Relaxed surfaces of SrZn4Hg (P-6m2)

Miller indices refer to the conventional cell with roughly a = 5.6 Å, c = 4.4 Å. A slab's termination, or an adsorbate's site, needn't be the most stable one. Unless it was free, the lattice is the bulk crystal's, which may come from another functional.

A (10-10) slab (3 Hg, 3 Sr and 12 Zn atoms), relaxed in r2SCAN with the first 6 atoms held:
18
Lattice="4.324 0 0 0 5.6302 0 0 0 28.4024" pbc="T T F"
Sr 0 2.815 12.576
Zn 2.162 0 12.666
Zn 0 0 14.201
Zn 2.162 1.33 14.969
Zn 2.162 4.3 14.969
Hg 0 2.815 15.827
Sr 0 0 7.662
Zn 2.162 2.815 7.904
Zn 0 2.815 9.282
Zn 2.162 1.41 10.054
Zn 2.162 4.22 10.054
Hg 0 0 10.98
Sr 0 0 17.498
Zn 2.162 2.815 17.511
Zn 2.162 1.483 19.758
Zn 2.162 4.147 19.758
Zn 0 2.815 20.163
Hg 0 0 20.658

A (10-10) slab (6 Hg, 6 Sr and 24 Zn atoms), relaxed in r2SCAN with the first 14 atoms held:
36
Lattice="7.099 0 0 1.8315 6.8587 0 0 0 30.0277" pbc="T T F"
Hg 0 0 12.576
Hg 4.465 3.429 12.576
Sr 2.233 1.715 14.201
Sr 6.698 5.144 14.201
Zn 5.782 1.715 14.291
Zn 3.148 5.144 14.291
Zn 0 0 15.827
Zn 4.465 3.429 15.827
Zn 4.727 0.905 16.594
Zn 6.837 2.525 16.594
Zn 2.094 4.334 16.594
Zn 4.203 5.954 16.594
Hg 2.233 1.715 17.452
Hg 6.698 5.144 17.452
Hg 2.232 1.714 7.776
Sr 4.535 3.483 9.266
Sr 8.857 6.802 9.263
Zn 3.535 0.017 9.508
Zn 0.928 3.411 9.508
Zn 6.696 5.143 10.901
Zn 2.232 1.714 11.01
Zn 4.642 0.845 11.692
Zn 6.922 2.583 11.692
Zn 2.014 4.267 11.692
Zn 4.281 6.021 11.692
Sr 4.465 3.429 19.048
Zn 3.546 -0.001 19.114
Zn 0.914 3.427 19.114
Sr 0 0 19.154
Zn 2.218 1.704 20.953
Zn 6.719 5.16 20.966
Zn 4.737 0.836 21.262
Zn 6.908 2.486 21.272
Zn 2.03 4.361 21.262
Zn 4.184 6.032 21.272
Hg 4.477 3.438 22.144

A (11-20) slab (5 Hg, 5 Sr and 20 Zn atoms), relaxed in r2SCAN:
30
Lattice="4.324 0 0 0 9.7518 0 0 0 29.3201" pbc="T T F"
Zn 2.162 2.393 8.043
Zn 0 1.432 8.806
Sr 0 4.814 8.896
Hg 0 8.147 8.946
Zn 2.162 0.009 9.258
Zn 2.162 7.297 10.386
Zn 2.162 2.386 10.567
Zn 2.162 5.047 11.7
Hg 0 3.324 11.845
Zn 0 6.488 11.795
Sr 0 0.036 11.857
Zn 2.162 7.338 13.074
Zn 2.162 2.392 13.35
Zn 2.162 0.072 14.66
Zn 0 1.679 14.66
Sr 0 4.911 14.66
Hg 0 8.129 14.66
Zn 2.162 2.392 15.97
Zn 2.162 7.338 16.246
Sr 0 0.036 17.463
Hg 0 3.324 17.475
Zn 0 6.488 17.525
Zn 2.162 5.047 17.62
Zn 2.162 2.386 18.753
Zn 2.162 7.297 18.935
Zn 2.162 0.009 20.062
Sr 0 4.814 20.424
Hg 0 8.147 20.374
Zn 0 1.432 20.514
Zn 2.162 2.393 21.278

A (11-21) slab (10 Hg, 10 Sr and 40 Zn atoms), relaxed in r2SCAN with the first 14 atoms held:
60
Lattice="7.099 0 0 -0.8022 14.1754 0 0 0 27.1959" pbc="T T F"
Zn 4.727 2.365 12.418
Zn 4.326 9.452 12.418
Zn 5.782 4.537 13.533
Zn 5.381 11.625 13.533
Zn 0 2.236 13.598
Sr 2.233 4.599 13.598
Hg 4.465 6.961 13.598
Zn -0.401 9.324 13.598
Sr 1.832 11.686 13.598
Hg 4.064 14.049 13.598
Zn 2.372 1.051 13.663
Zn 1.97 8.139 13.663
Zn -0.139 6.963 14.778
Zn -0.54 14.051 14.778
Zn 6.795 0.375 8.224
Hg 6.626 5.125 8.583
Hg -0.631 11.917 8.648
Sr 4.402 2.597 8.681
Sr 4.106 9.572 8.725
Zn 2.212 0.084 8.873
Zn 0.7 2.542 8.948
Zn 1.759 7.23 8.856
Zn 0.484 9.487 8.911
Zn 4.101 6.087 9.009
Zn 3.886 13.317 8.962
Zn 1.954 4.84 9.946
Zn 1.823 11.945 9.943
Hg 2.273 2.386 11.194
Zn 4.422 4.669 11.202
Zn 3.101 7.036 11.199
Sr 6.66 7.081 11.213
Hg 1.883 9.5 11.24
Zn 6.404 10.556 11.246
Zn 4.115 11.791 11.171
Zn 2.73 14.126 11.212
Zn 6.81 3.56 11.269
Sr -0.762 14.131 11.308
Zn 0.92 9.121 15.929
Sr 4.406 9.206 15.901
Zn 1.265 2.004 15.961
Sr 4.879 2.093 15.981
Hg 0.079 4.543 15.964
Zn 4.625 5.567 15.969
Zn 2.207 6.828 16.038
Hg -0.407 11.582 15.994
Zn 4.226 12.757 16.006
Zn 1.778 13.925 15.982
Zn 2.052 11.556 17.162
Zn 2.569 4.472 17.278
Zn 0.227 3.085 18.243
Zn 3.756 6.657 18.23
Zn 3.18 13.708 18.196
Zn 4.939 4.24 18.34
Zn -0.314 10.093 18.288
Zn 4.403 11.408 18.336
Hg 2.823 1.996 18.544
Sr 0.11 6.664 18.525
Sr -0.404 13.836 18.461
Hg 2.182 9.23 18.631
Zn 4.772 8.84 19.007

A (20-21) slab (10 Hg, 10 Sr and 40 Zn atoms), relaxed in r2SCAN with the first 18 atoms held:
60
Lattice="10.3193 0 0 -3.0718 10.8333 0 0 0 26.0183" pbc="T T F"
Zn 2.088 3.518 11.239
Zn 0.552 8.935 11.239
Sr 7.247 2.055 11.947
Sr 5.712 7.472 11.947
Hg 2.088 0.592 12.655
Hg 0.552 6.009 12.655
Zn 3.9 2.65 12.97
Zn 3.174 5.208 12.97
Zn 2.364 8.066 12.97
Zn 1.638 10.625 12.97
Zn 8.249 5.265 13.087
Zn 6.713 10.682 13.087
Zn 5.712 4.546 13.363
Zn 4.176 9.962 13.363
Sr 0.552 3.083 14.071
Sr -0.984 8.499 14.071
Hg 5.712 1.62 14.779
Hg 4.176 7.036 14.779
Sr 7.121 10.811 7.746
Hg 3.469 3.901 8.178
Hg 2.079 9.401 8.273
Zn 6.857 0.73 8.848
Zn 0.959 3.017 8.904
Zn 4.614 8.39 8.902
Zn -0.631 8.813 8.865
Zn 8.742 2.606 8.96
Zn 6.068 3.188 9.004
Zn 5.253 5.9 9.013
Zn 7.263 7.823 8.995
Hg 7.835 5.17 9.516
Sr 1.921 6.402 9.634
Sr 3.613 1.038 9.765
Hg 5.64 10.376 10.529
Zn 0.21 1.556 10.894
Zn -2.066 9.616 10.883
Zn 3.042 9.643 10.941
Zn -0.505 4.096 11.008
Zn 4.624 4.235 10.983
Zn -1.352 7.095 11.015
Zn 7.598 3.63 15.008
Zn 6.834 6.285 15.033
Zn 3.14 0.872 15.148
Zn 8.378 0.854 15.14
Zn 6.031 9.109 15.143
Zn 1.532 6.276 15.16
Zn 0.574 0.166 15.477
Zn -1.116 5.522 15.895
Sr 2.676 9.546 16.273
Sr 4.362 4.142 16.435
Zn 1.736 1.946 17.116
Hg 9.281 2.861 17.141
Zn 1.139 4.535 17.066
Zn 0.246 7.528 17.072
Hg 7.859 7.854 17.134
Zn -0.61 10.066 17.122
Zn 6.823 1.675 17.324
Zn 5.17 7.549 17.279
Zn 2.658 6.628 17.503
Zn 4.199 1.146 17.556
Sr 6.442 10.606 18.275

A (10-11) slab (5 Hg, 5 Sr and 20 Zn atoms), relaxed in r2SCAN with the first 13 atoms held:
30
Lattice="5.6302 0 0 2.8151 6.517 0 0 0 30.4973" pbc="T T F"
Hg 2.815 4.085 12.014
Sr 5.63 2.869 13.092
Zn 4.3 6.161 13.062
Zn 6.96 6.161 13.062
Zn 2.815 1.653 14.17
Zn 2.815 4.236 14.769
Hg 5.63 0.437 15.249
Zn 1.485 2.513 16.297
Zn 4.145 2.513 16.297
Sr 5.63 5.738 16.327
Zn 2.815 4.522 17.405
Zn 5.63 0.588 18.004
Hg 5.63 3.306 18.484
Zn 5.63 2.563 7.849
Hg 2.815 1.263 8.26
Zn 5.63 5.027 8.456
Sr 2.815 6.457 9.694
Zn 1.382 3.122 9.919
Zn 4.248 3.122 9.919
Zn 5.63 5.283 11
Zn 2.815 1.319 11.434
Sr 2.815 2.1 19.541
Zn 4.163 5.387 19.561
Zn 7.098 5.387 19.561
Zn 5.63 0.83 20.613
Zn 5.63 3.56 21.293
Hg 5.63 6.202 21.872
Zn 1.384 1.876 22.604
Zn 4.247 1.876 22.604
Sr 2.815 4.915 22.827

A (21-31) slab (7 Hg, 7 Sr and 28 Zn atoms), relaxed in r2SCAN with the first 15 atoms held:
42
Lattice="7.099 0 0 3.0349 9.8629 0 0 0 26.9226" pbc="T T F"
Zn 7.238 1.094 11.64
Zn 8.817 5.918 11.734
Sr 5.268 5.962 11.656
Zn 7.5 3.668 12.221
Zn 5.129 2.502 12.441
Hg 2.634 1.374 12.786
Zn 2.773 4.075 13.336
Zn 4.352 8.899 13.429
Sr 7.901 8.943 13.351
Zn 3.035 6.649 13.916
Zn 7.762 5.483 14.136
Hg 5.268 4.355 14.481
Sr 7.5 2.061 15.047
Zn 5.406 7.056 15.031
Zn 3.951 2.017 15.125
Hg 4.673 2.188 7.671
Sr 2.99 9.713 8.193
Zn 6.464 9.728 8.443
Zn 4.959 4.75 8.625
Zn 5.331 7.438 8.752
Hg 7.535 5.419 9.046
Zn 2.976 6.235 9.169
Sr 2.49 2.969 9.888
Zn 6.188 2.955 10.033
Zn 7.607 7.983 10.026
Zn 4.888 0.697 10.508
Zn 5.449 9.393 10.79
Hg 3.014 8.243 11.074
Zn 5.654 9.622 15.646
Zn 3.353 8.476 15.878
Hg 7.919 7.425 16.16
Zn 6.757 5.058 16.598
Zn 4.967 0.211 16.719
Sr 3.22 5.011 16.889
Zn 2.796 1.694 17.471
Zn 5.25 2.446 17.861
Hg 0.261 0.529 18.152
Zn 7.916 3.198 18.193
Zn 9.421 7.921 18.391
Sr 5.707 8.141 18.584
Zn 5.882 4.624 18.926
Zn 8.024 5.854 18.89

A (30-31) slab (7 Hg, 7 Sr and 28 Zn atoms), relaxed in r2SCAN with the first 18 atoms held:
42
Lattice="5.6302 0 0 2.8151 13.8582 0 0 0 25.205" pbc="T T F"
Zn 5.63 7.755 10.743
Hg 2.815 0.572 11.419
Zn 1.33 2.897 11.377
Zn 4.3 2.897 11.377
Zn 5.63 5.191 11.419
Sr 2.815 9.811 11.419
Zn 5.63 11.803 12.264
Sr 0 0 12.941
Hg 2.815 4.619 12.941
Zn 4.3 6.945 12.899
Zn 6.96 6.945 12.899
Zn 5.63 9.239 12.941
Zn 2.815 1.992 13.786
Zn 4.3 10.992 14.42
Zn 6.96 10.992 14.42
Sr 5.63 4.048 14.462
Hg 2.815 8.667 14.462
Zn 5.63 13.286 14.462
Zn 2.821 13.311 8.062
Hg 5.637 6.183 8.197
Sr 2.819 1.582 8.332
Zn 2.827 10.818 8.307
Zn 4.153 8.516 8.646
Zn 7.116 8.514 8.646
Hg 5.64 10.772 8.668
Zn 5.631 3.688 9.235
Sr 2.818 5.714 9.843
Zn 5.633 1.205 9.851
Zn 4.175 12.542 10.132
Zn 7.093 12.547 10.132
Zn 2.812 6.043 15.224
Zn 1.449 1.174 15.914
Zn 4.177 1.169 15.912
Sr 5.627 8.16 16.07
Hg 2.82 12.735 16.147
Zn 2.812 3.338 16.424
Zn 2.806 10.114 16.781
Zn 1.376 5.433 17.309
Zn 4.242 5.436 17.305
Hg 5.618 3.02 17.404
Zn 2.805 7.592 17.453
Sr 5.633 12.136 17.486

A (11-22) slab (6 Hg, 6 Sr and 24 Zn atoms), relaxed in r2SCAN:
36
Lattice="7.099 0 0 0 9.7518 0 0 0 25.5934" pbc="T T F"
Zn 1.937 2.296 8.047
Hg 4.394 3.565 8.217
Sr 4.474 0.121 8.439
Zn 4.49 6.517 8.67
Zn 0.677 0.172 8.816
Zn 6.729 2.451 9.193
Zn 6.683 7.55 9.434
Hg 2.239 8.012 9.868
Sr 2.18 4.833 10.159
Zn 5.807 4.935 10.184
Zn 2.231 1.54 10.491
Zn 4.578 2.295 11.128
Zn 4.628 7.297 11.145
Hg 0.005 3.135 11.813
Zn 0.005 6.453 11.875
Zn 3.529 9.701 12.004
Sr 7.088 9.652 12.078
Zn 2.355 7.264 12.674
Zn 2.511 2.388 12.919
Sr 4.877 4.776 13.515
Zn 1.338 4.825 13.59
Zn 4.861 1.577 13.719
Hg 4.862 8.011 13.78
Zn 0.239 2.421 14.449
Zn 0.288 7.17 14.465
Zn 2.635 6.416 15.103
Zn 6.158 0.059 15.409
Sr 2.686 9.709 15.434
Hg 2.627 3.136 15.726
Zn 5.282 2.674 16.16
Zn 5.236 7.327 16.401
Zn 4.189 5.048 16.777
Zn 0.377 1.641 16.924
Sr 0.393 4.997 17.154
Hg 0.473 8.441 17.376
Zn 2.929 7.172 17.547

A (21-30) slab (6 Hg, 6 Sr and 24 Zn atoms), relaxed in r2SCAN with the first 15 atoms held:
36
Lattice="4.324 0 0 0 14.8961 0 0 0 27.2264" pbc="T T F"
Zn 2.162 12.207 11.386
Hg 0 3.192 11.608
Sr 0 0 12.223
Zn 2.162 7.389 12.155
Zn 0 11.704 12.837
Zn 2.162 10.196 13.127
Zn 2.162 2.631 13.229
Hg 0 8.512 13.451
Zn 2.162 12.709 13.998
Sr 0 5.32 14.065
Zn 0 2.128 14.68
Zn 2.162 0.62 14.97
Zn 2.162 7.951 15.072
Hg 0 13.832 15.294
Zn 2.162 3.133 15.841
Zn 2.162 1.634 8.001
Sr 0 4.166 8.504
Zn 0 0.743 8.896
Zn 2.162 14.379 9.644
Zn 2.162 6.755 9.652
Hg 0 12.751 9.75
Sr 0 9.477 10.293
Zn 2.162 2.054 10.462
Zn 0 6.319 10.924
Zn 2.162 4.804 11.322
Sr 0 10.632 15.934
Zn 2.162 5.842 16.641
Zn 0 7.252 16.843
Zn 2.162 13.212 16.779
Hg 0 4.255 17.176
Zn 2.162 8.52 17.553
Sr 0 0.922 17.864
Zn 2.162 11.076 18.545
Hg 0 9.446 18.893
Zn 0 12.43 19.027
Zn 2.162 13.598 19.225

A (21-32) slab (8 Hg, 8 Sr and 32 Zn atoms), relaxed in r2SCAN with the first 18 atoms held:
48
Lattice="7.099 0 0 1.8315 11.9222 0 0 0 26.5428" pbc="T T F"
Zn 4.465 7.291 11.609
Zn 4.604 2.423 11.83
Zn 2.094 8.439 11.908
Hg 6.698 9.606 12.077
Sr 0 0 12.544
Zn 3.55 0.073 12.493
Zn 2.233 2.316 13.012
Zn 4.203 9.371 13.233
Zn 6.96 3.464 13.31
Hg 4.465 4.632 13.479
Sr 6.698 6.948 13.947
Zn 3.148 7.021 13.895
Zn 1.832 9.263 14.414
Zn 1.97 4.396 14.635
Zn 6.559 10.412 14.713
Hg 4.064 11.579 14.882
Zn 0.916 2.046 15.298
Sr 4.465 1.973 15.349
Hg 2.59 0.757 7.716
Zn 6.931 11.557 7.906
Sr 4.897 3.051 8.209
Zn 1.36 3.125 8.399
Zn 7.137 5.356 8.769
Zn 0.195 0.337 8.994
Hg 2.217 7.391 8.982
Zn 4.795 6.386 9.173
Sr 4.429 9.857 9.551
Zn 8.127 9.924 9.652
Zn 4.857 0.341 10.328
Zn 6.912 7.44 10.375
Zn 2.518 1.522 10.466
Hg 7.053 2.58 10.676
Sr 2.243 4.953 11.111
Zn 5.81 4.984 11.109
Zn 6.743 4.28 15.861
Zn 4.221 5.467 15.953
Zn 8.688 11.31 16.039
Hg 1.828 6.639 16.566
Zn 7.39 8.916 16.675
Sr 4.042 8.987 16.943
Zn 6.347 6.494 17.287
Zn 6.397 11.244 17.278
Zn 2.109 0.605 17.442
Hg 6.722 1.342 17.95
Zn 5.292 3.855 18.02
Sr 1.709 3.867 18.305
Zn 4.119 1.642 18.442
Zn 4.151 6.046 18.4
